Relaxed structures from a DFT study of a Si vacancy near the interface of Si3N4 on Si(001)

They can include metastable forms and reference structures, such as a clean host or a free molecule. Learned potentials proposed many of the starting structures, and made any amorphous part.

A periodic cell (H18N72Si162, charge -2), relaxed in r2SCAN:
252
Lattice="11.5491 0 0 0 11.5491 0 0.5542 0.4135 28.1478" pbc="T T T"
H 7.254 2.555 0.014
N 6.904 3.52 0.052
N 11.437 5.044 0.093
Si 6.599 8.954 0.109
N 6.585 10.641 0.147
H 0.17 5.995 0.297
N 4.09 3.919 0.49
N 4.203 0.225 0.596
Si 9.761 0.451 0.829
Si 9.973 4.557 1
Si 9.751 8.467 1.007
Si 2.554 3.436 1.218
Si 5.691 3.787 1.257
Si 2.605 11.517 1.297
Si 2.856 7.769 1.413
Si 5.688 11.427 1.46
Si 5.246 7.857 1.619
Si 10.055 2.38 2.218
Si 2.146 5.667 2.349
Si 9.786 6.39 2.391
Si 5.915 5.809 2.53
Si 9.665 10.211 2.519
Si 6.07 1.918 2.645
Si 2.283 9.683 2.717
Si 2.431 1.77 2.833
Si 5.747 9.71 3.006
Si 8.148 2.144 3.738
Si 0.202 6.056 3.712
Si 0.296 2.136 3.796
Si 7.891 6.076 3.795
Si 0.157 9.908 3.788
Si 3.972 5.752 3.879
Si 7.858 9.973 4.023
Si 4.335 1.793 4.276
Si 3.953 9.872 4.435
Si 0.196 4.104 5.112
Si 7.933 4.081 5.1
Si 0.167 7.937 5.142
Si 0.288 0.228 5.226
Si 7.834 7.943 5.229
Si 7.804 0.4 5.337
Si 4.064 3.913 5.294
Si 3.943 7.703 5.278
Si 4.557 0.141 6.093
Si 9.841 0.21 6.513
Si 9.822 4.061 6.502
Si 9.788 7.881 6.536
Si 2.071 4.016 6.562
Si 6.018 4.02 6.557
Si 2.021 7.85 6.601
Si 5.89 7.83 6.577
Si 2.204 0.195 6.684
Si 5.798 1.954 7.671
Si 5.701 9.902 7.677
Si 9.758 2.137 7.877
Si 2.038 5.93 7.94
Si 5.947 5.928 7.932
Si 9.79 5.962 7.908
Si 9.731 9.822 7.889
Si 1.997 2.138 7.988
Si 1.997 9.774 7.969
Si 7.735 2.092 9.116
Si 7.686 9.844 9.115
Si 3.998 2.181 9.232
Si 11.622 2.162 9.318
Si 11.684 5.941 9.312
Si 3.987 5.957 9.268
Si 7.853 5.959 9.276
Si 3.954 9.765 9.264
Si 11.627 9.76 9.313
Si 3.967 0.201 10.533
Si 7.811 0.199 10.503
Si 11.664 0.187 10.594
Si 7.797 4.014 10.594
Si 7.777 7.9 10.603
Si 3.954 4.064 10.654
Si 11.667 4.065 10.714
Si 11.67 7.835 10.71
Si 3.967 7.853 10.67
Si 2.064 0.213 11.916
Si 5.898 0.229 11.869
Si 9.722 11.678 11.897
Si 5.877 4.085 11.997
Si 9.712 4.053 12.013
Si 9.705 7.82 12.021
Si 2.066 4.088 12.069
Si 2.066 7.841 12.09
Si 5.879 7.845 12.05
Si 9.754 2.057 13.222
Si 5.938 9.883 13.24
Si 2.104 2.107 13.323
Si 5.848 2.129 13.276
Si 9.746 9.772 13.305
Si 2.035 9.867 13.3
Si 5.853 5.92 13.512
Si 9.725 5.925 13.508
Si 2.089 5.939 13.572
Si 7.816 2.025 14.508
Si 4.011 10.025 14.545
Si 11.682 2.025 14.561
Si 7.825 9.749 14.648
Si 11.662 9.785 14.678
Si 3.993 2.193 14.761
Si 7.772 5.852 14.889
Si 11.698 5.93 14.935
Si 3.992 5.933 15.072
Si 4.093 8.222 15.949
Si 7.824 11.724 15.909
Si 11.612 11.727 15.998
Si 3.99 0.283 16.106
Si 7.85 3.748 16.063
Si 11.689 3.796 16.071
Si 7.745 7.874 16.122
Si 11.799 7.979 16.214
Si 3.981 3.806 16.545
H 9.578 9.791 17.149
Si 9.66 0.677 17.277
Si 9.782 3.154 17.274
Si 9.712 8.3 17.301
Si 5.882 8.53 17.443
Si 2.334 8.669 17.379
Si 6.007 11.704 17.378
Si 1.969 11.783 17.379
Si 6.163 3.221 17.638
Si 1.795 3.314 17.713
N 6.046 10.132 18.171
N 2.094 10.241 18.247
N 6.269 1.549 18.457
N 1.615 1.638 18.468
N 2.759 7.431 18.546
N 5.642 7.376 18.727
H 6.369 6.668 18.782
N 9.81 3.991 18.875
N 1.337 4.522 18.941
H 11.578 7.187 18.913
H 6.785 10.092 18.884
N 6.654 4.331 18.95
N 4.021 5.095 19.442
Si 4.173 6.83 19.404
N 11.132 9.884 19.442
Si 9.927 11.15 19.397
Si 1.353 7.333 19.548
Si 9.821 8.706 19.613
Si 8.233 4.061 19.676
Si 11.337 4.237 19.763
Si 1.247 10.146 19.789
Si 0.792 1.361 20.044
N 8.754 10.071 20.132
N 10.679 0.863 20.22
Si 6.426 1.681 20.217
Si 5.377 4.299 20.194
Si 2.474 4.888 20.269
H 10.06 1.644 20.408
N 7.839 2.611 20.616
N 1.639 8.733 20.557
N 5.122 2.703 20.714
N 0.522 2.917 20.663
N 1.75 6.33 20.823
N 1.608 11.532 20.806
H 4.034 10.257 20.877
N 9.312 7.752 20.993
H 6.154 8.669 21.043
N 8.409 5.037 21.095
N 4.162 7.171 21.184
N 10.967 5.054 21.278
N 6.012 0.555 21.511
Si 2.586 7.723 21.538
H 6.533 5.789 21.611
Si 8.373 9.211 21.616
N 5.79 5.104 21.668
Si 9.612 6.142 21.694
N 3.101 4.375 21.821
N 6.644 9.212 21.754
N 4.011 10.391 21.89
Si 8.326 3.573 22
Si 11.275 3.474 22.057
Si 4.911 1.788 22.172
Si 4.297 5.705 22.225
Si 2.672 11.467 22.236
Si 5.724 10.567 22.31
N 3.194 1.569 22.37
N 9.809 2.755 22.381
H 11.621 8.759 22.518
Si 2.531 3.102 22.848
H 11.063 11.545 22.831
N 11.333 7.956 23.066
N 2.433 8.068 23.127
N 0.848 3.031 23.232
N 8.997 9.532 23.241
N 9.311 6.409 23.427
N 8.025 3.797 23.712
N 5.469 2.019 23.829
N 2.124 10.83 23.813
N 10.926 11.508 23.84
N 8.255 0.933 23.871
Si 9.139 2.403 23.913
N 4.243 5.936 23.931
Si 9.844 8.075 23.852
Si 1.132 7.418 23.956
N 6.081 10.814 24.017
N 1.383 5.775 24.126
Si 9.259 11.069 24.204
H 4.466 7.912 24.26
Si 2.697 9.239 24.332
N 3.115 3.516 24.384
Si 6.62 0.871 24.466
Si 8.418 5.314 24.496
H 0.63 5.271 24.591
N 4.333 8.818 24.699
Si 2.856 5.187 24.775
Si 0.838 11.531 24.805
Si 12.028 2.733 24.866
N 7.069 6.288 24.899
Si 5.522 5.63 25.038
N 10.318 2.513 25.072
Si 4.496 2.78 25.09
N 1.434 8.426 25.341
Si 5.593 9.758 25.311
N 1.337 1.475 25.562
N 10.124 8.393 25.571
N 5.272 4.125 25.803
N 11.993 4.058 25.945
N 8.835 10.823 25.871
N 9.149 4.875 26.018
N 6.614 1.001 26.205
N 11.94 10.704 26.176
N 3.96 1.72 26.337
Si 10.34 3.711 26.27
N 7.009 8.828 26.291
Si 11.696 9.029 26.292
Si 8.84 9.213 26.383
N 2.855 5.307 26.511
Si 6.799 7.069 26.465
N 4.774 10.577 26.531
N 5.223 6.505 26.584
Si 5.078 0.625 27.034
Si 2.348 1.7 26.991
H 4.098 10.024 27.042
Si 4.484 5.042 27.102
Si 8.04 11.931 27.062
Si 1.464 4.553 27.212
H 10.267 3.228 27.64
Si 8.629 5.073 27.705
N 7.834 6.573 27.692
N 9.091 1.312 27.907
Si 12.04 11.065 27.866
N 2.11 3.162 28.001
N 11.634 9.233 28.049
N 2.086 11.867 28.044
H 8.404 7.304 28.107
H 3.027 8.436 28.137
N 8.874 8.998 28.088

A periodic cell (H18N72Si162, charge -2), relaxed in r2SCAN:
252
Lattice="11.5491 0 0 0 11.5491 0 0.5542 0.4135 28.1478" pbc="T T T"
H 7.235 2.507 0.082
N 6.877 3.47 0.125
N 11.407 5.013 0.108
Si 6.568 8.94 0.137
N 6.561 10.628 0.18
H 0.156 5.953 0.338
N 4.061 3.886 0.508
N 4.162 0.21 0.597
Si 9.72 0.441 0.821
Si 9.932 4.542 1.002
Si 9.715 8.447 0.996
Si 2.529 3.387 1.242
Si 5.643 3.745 1.311
Si 2.563 11.486 1.303
Si 2.814 7.693 1.352
Si 5.634 11.416 1.485
Si 5.195 7.844 1.637
Si 9.998 2.373 2.215
Si 2.141 5.618 2.361
Si 9.775 6.382 2.388
Si 5.887 5.792 2.535
Si 9.596 10.196 2.484
Si 2.206 9.596 2.639
Si 5.901 1.875 2.773
Si 2.418 1.729 2.877
Si 5.567 9.717 3.052
Si 8.054 2.184 3.698
Si 0.198 6.056 3.704
Si 0.091 9.904 3.734
Si 0.252 2.15 3.76
Si 7.877 6.067 3.782
Si 3.971 5.683 3.9
Si 7.763 9.893 3.939
Si 3.709 9.89 4.459
Si 4.169 1.562 4.606
Si 0.207 4.109 5.1
Si 7.942 4.097 5.111
Si 0.174 7.952 5.116
Si 0.213 0.241 5.161
Si 7.939 0.326 5.202
Si 3.93 7.7 5.217
Si 7.842 7.928 5.22
Si 4.057 3.84 5.321
Si 2.324 0.271 6.238
Si 5.857 0.418 6.31
Si 9.846 4.085 6.496
Si 5.886 7.913 6.532
Si 9.809 7.898 6.517
Si 9.857 0.217 6.558
Si 2.078 4.065 6.569
Si 6.026 4.114 6.554
Si 2.047 7.889 6.569
Si 5.888 9.956 7.731
Si 2.063 2.084 7.832
Si 2.13 9.924 7.766
Si 5.986 2.181 7.885
Si 9.835 2.176 7.888
Si 2.049 5.986 7.927
Si 5.968 6.026 7.921
Si 9.817 5.988 7.903
Si 9.812 9.819 7.901
Si 4.003 2.189 9.194
Si 4.008 6.006 9.246
Si 0.231 9.832 9.223
Si 7.813 9.84 9.183
Si 4.018 9.855 9.182
Si 0.195 2.171 9.268
Si 7.905 2.184 9.251
Si 7.885 6.005 9.272
Si 11.716 5.978 9.307
Si 4.021 0.234 10.523
Si 7.885 0.223 10.541
Si 11.726 0.215 10.568
Si 3.999 4.094 10.612
Si 4.021 7.925 10.614
Si 7.853 7.916 10.64
Si 7.878 4.104 10.658
Si 11.729 4.081 10.681
Si 11.747 7.902 10.66
Si 2.113 0.241 11.906
Si 5.946 0.258 11.871
Si 9.8 11.705 11.907
Si 2.119 4.111 12.046
Si 5.911 4.114 11.99
Si 9.803 4.1 12.033
Si 5.917 7.882 12.033
Si 9.795 7.859 12.016
Si 2.128 7.886 12.056
Si 9.805 2.09 13.224
Si 5.976 9.908 13.239
Si 2.147 2.135 13.315
Si 5.886 2.158 13.275
Si 9.796 9.799 13.313
Si 2.079 9.895 13.291
Si 2.145 5.972 13.543
Si 5.885 5.952 13.5
Si 9.803 5.968 13.516
Si 7.857 2.05 14.502
Si 4.048 10.044 14.547
Si 11.727 2.049 14.564
Si 7.863 9.769 14.645
Si 11.71 9.806 14.68
Si 4.027 2.212 14.761
Si 7.816 5.88 14.869
Si 11.762 5.955 14.933
Si 4.03 5.955 15.067
Si 7.851 11.747 15.902
Si 4.12 8.241 15.952
Si 11.646 11.747 15.998
Si 4.015 0.3 16.107
Si 7.874 3.773 16.058
Si 11.721 3.818 16.075
Si 7.771 7.89 16.119
Si 11.839 7.998 16.216
Si 4.002 3.823 16.545
H 9.61 9.798 17.146
Si 9.686 0.691 17.272
Si 9.803 3.175 17.271
Si 9.74 8.307 17.297
Si 5.905 8.541 17.449
Si 2.359 8.682 17.386
Si 6.031 11.719 17.372
Si 1.994 11.795 17.388
Si 6.18 3.236 17.637
Si 1.812 3.321 17.721
N 6.076 10.147 18.165
N 2.113 10.253 18.253
N 1.632 1.647 18.477
N 6.282 1.561 18.454
N 2.777 7.438 18.548
N 5.655 7.393 18.739
H 6.393 6.697 18.816
N 9.819 3.999 18.878
N 1.346 4.523 18.95
H 11.595 7.189 18.901
H 6.812 10.11 18.881
N 6.662 4.339 18.956
N 4.03 5.102 19.449
Si 4.186 6.837 19.415
N 11.14 9.883 19.44
Si 9.935 11.149 19.392
Si 1.366 7.336 19.544
Si 9.83 8.703 19.616
Si 8.24 4.062 19.679
Si 11.343 4.241 19.773
Si 1.254 10.149 19.791
Si 0.797 1.364 20.048
N 8.762 10.069 20.129
N 10.683 0.864 20.215
Si 6.425 1.683 20.218
Si 5.383 4.303 20.201
Si 2.481 4.892 20.274
H 10.062 1.645 20.397
N 7.84 2.609 20.615
N 1.646 8.735 20.556
N 5.121 2.705 20.716
N 0.519 2.917 20.669
N 1.751 6.333 20.822
N 1.606 11.533 20.81
H 4.021 10.259 20.88
N 9.31 7.748 20.993
H 6.154 8.684 21.02
N 8.408 5.034 21.1
N 4.162 7.169 21.198
N 10.965 5.052 21.289
N 6.004 0.553 21.51
Si 2.584 7.723 21.544
H 6.529 5.79 21.632
Si 8.37 9.209 21.613
N 5.788 5.102 21.681
Si 9.608 6.138 21.705
N 6.64 9.215 21.742
N 3.095 4.372 21.826
N 4.002 10.388 21.894
Si 8.319 3.568 22.003
Si 11.264 3.467 22.063
Si 4.904 1.786 22.173
Si 4.291 5.699 22.237
Si 2.664 11.465 22.244
Si 5.716 10.563 22.31
N 3.186 1.567 22.369
N 9.799 2.748 22.388
H 11.598 8.744 22.527
H 11.035 11.537 22.834
Si 2.519 3.097 22.852
N 11.31 7.937 23.069
N 2.412 8.06 23.132
N 0.836 3.024 23.238
N 8.981 9.521 23.244
N 9.289 6.395 23.439
N 8.007 3.784 23.713
N 5.453 2.007 23.835
N 2.107 10.824 23.817
N 10.903 11.496 23.844
N 8.235 0.922 23.881
Si 9.121 2.391 23.918
N 4.225 5.923 23.945
Si 9.822 8.062 23.86
Si 1.112 7.406 23.961
N 6.063 10.799 24.02
N 1.365 5.765 24.138
Si 9.237 11.056 24.215
H 4.441 7.897 24.265
Si 2.675 9.231 24.338
N 3.1 3.506 24.389
Si 6.6 0.855 24.476
Si 8.392 5.297 24.509
H 0.613 5.264 24.608
N 4.31 8.805 24.702
Si 2.836 5.174 24.788
Si 0.814 11.523 24.807
Si 12.008 2.726 24.871
N 7.044 6.271 24.912
N 10.299 2.502 25.076
Si 4.476 2.764 25.097
Si 5.499 5.61 25.055
N 1.407 8.421 25.343
Si 5.572 9.741 25.315
N 1.314 1.465 25.563
N 10.096 8.38 25.576
N 5.254 4.103 25.818
N 8.803 10.804 25.88
N 11.968 4.048 25.954
N 9.102 4.836 26.04
N 6.583 0.977 26.215
N 11.908 10.696 26.176
N 3.932 1.7 26.335
Si 10.315 3.692 26.283
N 6.977 8.808 26.293
Si 11.665 9.021 26.293
Si 8.8 9.192 26.386
N 2.833 5.281 26.526
Si 6.767 7.051 26.48
N 4.749 10.557 26.536
N 5.194 6.48 26.598
Si 5.043 0.606 27.04
Si 2.322 1.682 26.993
H 4.072 10 27.042
Si 4.462 5.015 27.12
Si 8.003 11.911 27.074
Si 1.44 4.528 27.226
H 10.265 3.214 27.657
Si 8.578 5.032 27.729
N 7.792 6.539 27.711
N 9.061 1.308 27.893
Si 12.011 11.055 27.866
N 2.084 3.135 28.012
N 11.6 9.224 28.048
N 2.054 11.85 28.038
H 8.367 7.264 28.128
H 3.012 8.271 28.056
N 8.835 8.968 28.087

A periodic cell (H18N72Si162), relaxed in HSE06:
252
Lattice="11.5491 0 0 0 11.5491 0 0.5542 0.4135 28.1478" pbc="T T T"
H 7.225 2.576 0.034
N 6.893 3.545 0.087
N 11.452 5.022 0.149
Si 6.546 8.966 0.11
H 0.115 6.006 0.247
N 6.555 10.651 0.202
N 4.075 3.926 0.507
N 4.153 0.241 0.599
Si 9.712 0.456 0.806
Si 9.957 4.563 0.994
Si 9.696 8.469 0.98
Si 2.564 3.403 1.243
Si 5.669 3.845 1.262
Si 2.562 11.498 1.29
Si 2.8 7.708 1.409
Si 5.629 11.463 1.463
Si 5.169 7.953 1.724
Si 10.076 2.374 2.191
Si 2.133 5.617 2.371
Si 9.782 6.398 2.382
Si 5.891 5.872 2.535
Si 9.528 10.212 2.465
Si 6.067 1.956 2.622
Si 2.096 9.623 2.619
Si 2.488 1.715 2.894
Si 5.5 9.867 3.141
Si 8.151 2.216 3.678
Si 0.19 6.024 3.705
Si 11.54 9.845 3.718
Si 0.309 2.109 3.779
Si 7.887 6.094 3.774
Si 3.97 5.769 3.887
Si 7.725 9.92 3.964
Si 4.471 1.772 4.367
Si 3.523 9.946 4.485
Si 0.151 0.159 5.128
Si 0.222 4.072 5.098
Si 7.974 4.119 5.097
Si 0.14 7.903 5.126
Si 7.932 0.365 5.177
Si 7.819 7.939 5.221
Si 4.128 3.927 5.308
Si 3.881 7.743 5.279
Si 5.834 0.533 6.275
Si 2.195 11.382 6.284
Si 2.119 3.941 6.52
Si 9.865 4.065 6.496
Si 5.869 7.934 6.534
Si 9.78 7.87 6.526
Si 9.824 0.195 6.573
Si 6.074 4.157 6.559
Si 1.985 7.735 6.611
Si 2.199 1.913 7.718
Si 5.821 9.987 7.699
Si 6.012 2.229 7.896
Si 9.859 2.151 7.878
Si 2.054 5.827 7.942
Si 5.968 6.049 7.934
Si 9.813 5.959 7.907
Si 2.035 9.68 7.91
Si 9.769 9.788 7.904
Si 0.266 2.047 9.181
Si 4.041 2.135 9.197
Si 3.997 9.804 9.209
Si 7.765 9.847 9.165
Si 7.936 2.162 9.252
Si 11.712 5.903 9.306
Si 4.01 5.962 9.252
Si 7.885 5.993 9.277
Si 11.686 9.74 9.296
Si 4.017 0.191 10.537
Si 7.875 0.207 10.544
Si 11.726 0.159 10.574
Si 0.216 3.981 10.633
Si 4 4.051 10.612
Si 4.016 7.874 10.631
Si 7.826 7.907 10.632
Si 7.878 4.081 10.652
Si 11.725 7.81 10.693
Si 2.109 0.208 11.914
Si 5.943 0.225 11.88
Si 9.793 11.676 11.907
Si 9.823 4.038 11.995
Si 2.121 4.071 12.041
Si 5.914 4.072 11.99
Si 5.91 7.845 12.046
Si 9.767 7.822 12.021
Si 2.12 7.85 12.068
Si 9.799 2.057 13.225
Si 5.975 9.876 13.246
Si 2.144 2.104 13.318
Si 5.88 2.124 13.282
Si 9.796 9.769 13.312
Si 2.076 9.864 13.297
Si 2.141 5.935 13.542
Si 5.88 5.913 13.503
Si 9.8 5.917 13.494
Si 7.853 2.023 14.503
Si 4.046 10.023 14.549
Si 11.721 2.031 14.562
Si 7.864 9.745 14.649
Si 11.706 9.787 14.681
Si 4.022 2.188 14.764
Si 7.819 5.838 14.863
Si 11.753 5.935 14.926
Si 4.024 5.922 15.069
Si 4.114 8.215 15.948
Si 7.853 11.727 15.904
Si 11.644 11.733 15.993
Si 4.015 0.28 16.111
Si 7.867 3.741 16.06
Si 11.713 3.801 16.07
Si 7.778 7.862 16.111
Si 11.835 7.983 16.213
Si 3.995 3.801 16.547
H 9.611 9.802 17.119
Si 9.69 0.68 17.265
Si 9.799 3.157 17.273
Si 9.742 8.311 17.293
Si 5.903 8.52 17.438
Si 2.354 8.677 17.381
Si 6.034 11.703 17.376
Si 1.988 11.789 17.385
Si 6.174 3.211 17.645
Si 1.804 3.312 17.722
N 6.088 10.124 18.144
N 2.105 10.245 18.242
N 6.279 1.547 18.46
N 1.625 1.643 18.466
N 2.768 7.435 18.541
N 5.642 7.376 18.723
H 6.371 6.675 18.8
N 9.811 3.985 18.873
N 6.653 4.324 18.948
N 1.338 4.515 18.945
H 11.59 7.203 18.883
H 6.814 10.083 18.867
N 4.02 5.097 19.441
Si 4.173 6.832 19.409
N 11.143 9.88 19.429
Si 9.943 11.147 19.386
Si 1.359 7.339 19.537
Si 9.831 8.71 19.614
Si 8.232 4.059 19.677
Si 11.335 4.235 19.768
Si 1.256 10.149 19.783
Si 0.797 1.364 20.041
N 8.769 10.073 20.122
N 10.687 0.865 20.203
Si 6.42 1.691 20.225
Si 5.374 4.3 20.196
Si 2.473 4.894 20.267
H 10.068 1.64 20.406
N 1.644 8.734 20.549
N 7.83 2.621 20.624
N 5.112 2.705 20.717
N 0.516 2.916 20.67
N 1.742 6.333 20.814
N 1.612 11.535 20.799
H 4.012 10.235 20.909
N 9.312 7.763 20.995
N 8.403 5.044 21.09
H 6.147 8.683 21.055
N 4.152 7.168 21.189
N 10.954 5.052 21.281
N 6.003 0.569 21.524
Si 2.575 7.719 21.538
H 6.527 5.785 21.612
Si 8.372 9.225 21.607
N 5.782 5.104 21.67
Si 9.603 6.149 21.695
N 6.645 9.24 21.746
N 3.092 4.38 21.821
N 4.003 10.403 21.914
Si 8.317 3.586 22.002
Si 11.258 3.474 22.059
Si 4.896 1.794 22.175
Si 4.286 5.701 22.223
Si 2.66 11.478 22.238
Si 5.716 10.581 22.316
N 3.18 1.578 22.373
N 9.793 2.757 22.388
H 11.6 8.724 22.496
Si 2.513 3.11 22.845
H 11.022 11.569 22.85
N 11.307 7.944 23.07
N 2.406 8.071 23.128
N 0.832 3.047 23.239
N 8.982 9.547 23.243
N 9.275 6.424 23.427
N 8.016 3.812 23.715
N 5.446 2.018 23.841
Si 9.816 8.086 23.844
N 2.09 10.846 23.812
N 8.232 0.947 23.904
Si 9.122 2.415 23.92
N 4.226 5.936 23.936
N 10.891 11.531 23.858
Si 1.107 7.419 23.959
N 6.063 10.813 24.033
N 1.369 5.782 24.154
Si 9.23 11.078 24.218
H 4.418 7.926 24.285
Si 2.655 9.254 24.322
N 3.091 3.516 24.388
Si 6.594 0.872 24.479
Si 8.398 5.328 24.498
H 0.62 5.279 24.619
N 4.285 8.833 24.72
Si 2.842 5.184 24.781
Si 0.808 11.548 24.804
Si 12.014 2.751 24.872
N 7.046 6.291 24.925
Si 5.496 5.63 25.045
N 10.303 2.545 25.077
Si 4.47 2.78 25.089
N 1.391 8.445 25.335
Si 5.548 9.769 25.322
N 1.307 1.486 25.576
N 10.082 8.406 25.571
N 5.247 4.122 25.81
N 8.791 10.825 25.891
N 11.982 4.06 25.975
N 9.133 4.901 26.031
N 6.573 0.99 26.225
N 11.907 10.719 26.177
N 3.927 1.725 26.341
Si 10.322 3.731 26.278
N 6.954 8.834 26.339
Si 11.65 9.047 26.274
Si 8.794 9.215 26.384
N 2.838 5.289 26.526
Si 6.764 7.063 26.481
N 5.192 6.496 26.598
N 4.747 10.574 26.562
Si 5.035 0.628 27.032
Si 2.32 1.705 26.994
H 4.02 10.04 27.015
Si 4.462 5.029 27.104
Si 7.995 11.932 27.077
Si 1.458 4.541 27.236
H 10.226 3.242 27.652
Si 8.605 5.093 27.705
N 7.782 6.58 27.732
N 9.04 1.332 27.91
Si 11.998 11.071 27.858
N 2.104 3.155 28.045
N 11.581 9.252 28.041
H 8.368 7.321 28.105
H 3.001 8.335 28.124
N 8.817 8.988 28.088
N 2.037 11.883 28.056
